Relaxed crystal structures

YCo2Ru2B4 (Pmmn), relaxed in r2SCAN:
{"group": "Pmmn", "origin": 1, "cell": {"a": 5.062, "b": 5.334, "c": 7.099}, "sites": [["Y", "2a", 0, 0, 0.2638], ["Ru", "4e", 0, 0.2427, 0.8822], ["Co", "4f", 0.247, 0, 0.6111], ["B", "4e", 0, 0.326, 0.5891], ["B", "4f", 0.327, 0, 0.8995]]}

YCo3OsB4 (Pc), relaxed in r2SCAN:
{"group": "Pn", "cell": {"a": 6.974, "b": 3.866, "c": 7.185, "beta": 88.99}, "sites": [["Y", "2a", 0.25, 0.295, 0.25], ["Os", "2a", 0.1104, 0.1389, 0.6432], ["Co", "2a", 0.3882, 0.1379, 0.8717], ["Co", "2a", 0.1321, 0.6422, 0.9036], ["Co", "2a", 0.3668, 0.6399, 0.6268], ["B", "2a", 0.0798, 0.644, 0.5434], ["B", "2a", 0.4097, 0.6411, 0.9509], ["B", "2a", 0.0406, 0.1442, 0.9258], ["B", "2a", 0.445, 0.1415, 0.5945]]}

YCo3OsB4 (Pc), no spin, relaxed in r2SCAN:
{"group": "Pn", "cell": {"a": 6.948, "b": 3.855, "c": 7.186, "beta": 88.76}, "sites": [["Y", "2a", 0.25, 0.2916, 0.25], ["Os", "2a", 0.11, 0.1396, 0.6431], ["Co", "2a", 0.3897, 0.135, 0.8717], ["Co", "2a", 0.1318, 0.642, 0.9068], ["Co", "2a", 0.3701, 0.641, 0.6213], ["B", "2a", 0.0814, 0.6459, 0.5423], ["B", "2a", 0.4085, 0.6397, 0.9527], ["B", "2a", 0.0425, 0.1439, 0.9256], ["B", "2a", 0.4473, 0.1427, 0.5969]]}

YWCo3B4 (P21/m), relaxed in r2SCAN:
{"group": "P2_1/m", "cell": {"a": 5.15, "b": 5.074, "c": 7.124, "beta": 88.12}, "sites": [["Y", "2e", 0.738, 0.25, 0.2664], ["W", "2e", -0.0001, 0.25, 0.8761], ["Co", "2e", 0.5078, 0.25, 0.8863], ["Co", "4f", 0.7283, 0.4968, 0.6148], ["B", "2e", 0.0588, 0.25, 0.5678], ["B", "2e", 0.3918, 0.25, 0.6142], ["B", "4f", 0.7296, 0.5782, 0.904]]}

YFe3CoB4 (P21/m), relaxed in r2SCAN:
{"group": "P2_1/m", "cell": {"a": 5.105, "b": 4.911, "c": 7.097, "beta": 91.71}, "sites": [["Y", "2e", 0.7728, 0.25, 0.2442], ["Fe", "2e", -0.0098, 0.25, 0.8753], ["Co", "2e", 0.5001, 0.25, 0.8946], ["Fe", "4f", 0.7157, 0.4985, 0.6154], ["B", "2e", 0.0479, 0.25, 0.5819], ["B", "2e", 0.3843, 0.25, 0.6209], ["B", "4f", 0.7483, 0.5738, 0.9109]]}

YFe3CoB4 (P21/m), no spin, relaxed in r2SCAN:
{"group": "P2_1/m", "cell": {"a": 4.976, "b": 5.024, "c": 6.883, "beta": 89.79}, "sites": [["Y", "2e", 0.7498, 0.25, 0.2488], ["Fe", "2e", -0.0084, 0.25, 0.8824], ["Co", "2e", 0.5047, 0.25, 0.883], ["Fe", "4f", 0.7482, 0.4901, 0.6171], ["B", "2e", 0.0706, 0.25, 0.591], ["B", "2e", 0.4266, 0.25, 0.5884], ["B", "4f", 0.7522, 0.5735, 0.9051]]}

YCoRu3B4 (P21/m), relaxed in r2SCAN:
{"group": "P2_1/m", "cell": {"a": 5.171, "b": 5.349, "c": 7.208, "beta": 88.4}, "sites": [["Y", "2e", 0.7492, 0.25, 0.2423], ["Ru", "2e", -0.0038, 0.25, 0.884], ["Co", "2e", 0.505, 0.25, 0.8902], ["Ru", "4f", 0.7402, 0.4927, 0.6158], ["B", "2e", 0.0643, 0.25, 0.5877], ["B", "2e", 0.4088, 0.25, 0.6101], ["B", "4f", 0.7364, 0.5741, 0.9066]]}
